Relaxed point defects in Co3Pt5 (Cmmm)

Each is one defect in a periodic cell, named by the atoms that it adds and removes. Nearby atoms may have rearranged, and its site needn't be the most stable one. Unless it was free, the lattice is the bulk crystal's, which may come from another functional.

One interstitial O atom (Co24OPt40, net moment 66.1 μB), relaxed in r2SCAN with the lattice free:
65
Lattice="-7.6375 -0.0276 -7.6785 7.6388 -0.0134 -7.6797 7.6306 -7.7376 -0.0213" pbc="T T T"
Pt 9.449 -7.77 -13.469
Pt 2.003 -3.915 -13.46
Pt 5.615 -3.907 -13.467
Pt 5.85 -7.732 -13.421
Co 0.036 -1.97 -13.425
Pt 5.734 -5.87 -11.573
Co 3.808 -3.929 -11.565
Pt 1.877 -1.967 -11.551
Pt -1.907 -1.97 -11.523
Co 0.011 -0.033 -11.512
Pt 5.785 -4.021 -9.75
Co 3.68 -1.82 -9.765
Pt 9.429 -7.757 -9.625
Co 3.8 -5.865 -9.649
Co 7.647 -5.847 -9.625
Co 11.452 -5.832 -9.622
Pt 1.954 -3.927 -9.635
Co -3.824 -1.955 -9.608
Co -0.007 -1.975 -9.608
Pt -1.812 -0.039 -9.608
O 4.591 -2.908 -8.602
Co 0.011 -7.741 -7.704
Pt 11.45 -7.745 -7.679
Pt 1.862 -5.858 -7.707
Pt 5.733 -5.84 -7.704
Pt 9.537 -5.829 -7.704
Pt -0.018 -3.895 -7.703
Pt 7.643 -3.887 -7.703
Pt -1.922 -1.962 -7.696
Pt 1.879 -1.955 -7.684
Pt -3.82 -0.026 -7.691
Co 0 -0.035 -7.693
Co 3.689 -4.114 -7.559
Pt 5.891 -1.808 -7.53
Co -0.001 -5.824 -5.791
Co 3.81 -5.814 -5.781
Co 7.63 -5.82 -5.791
Co 11.452 -5.824 -5.784
Pt 1.967 -3.89 -5.756
Pt 5.632 -3.881 -5.759
Co -3.826 -1.962 -5.776
Co -0.009 -1.964 -5.784
Pt -1.808 -0.02 -5.771
Pt 1.8 -0.018 -5.767
Co 3.799 -1.946 -5.743
Pt 3.809 -7.738 -3.9
Pt 1.908 -5.824 -3.864
Pt 5.719 -5.821 -3.871
Pt 9.531 -5.825 -3.873
Pt 0.018 -3.896 -3.889
Co 3.812 -3.892 -3.858
Pt 7.628 -3.883 -3.868
Pt -1.905 -1.953 -3.868
Pt 1.903 -1.945 -3.852
Pt 3.815 -0.02 -3.852
Co -0.005 -0.019 -3.842
Pt 5.809 -7.741 -1.95
Co 7.619 -5.821 -1.94
Pt 2.011 -3.881 -1.94
Pt 5.613 -3.879 -1.945
Co 0.01 -1.932 -1.946
Pt 1.813 -0.015 -1.937
Pt 5.717 -5.804 -0.027
Co 3.809 -3.874 -0.023
Pt 1.911 -1.936 -0.014
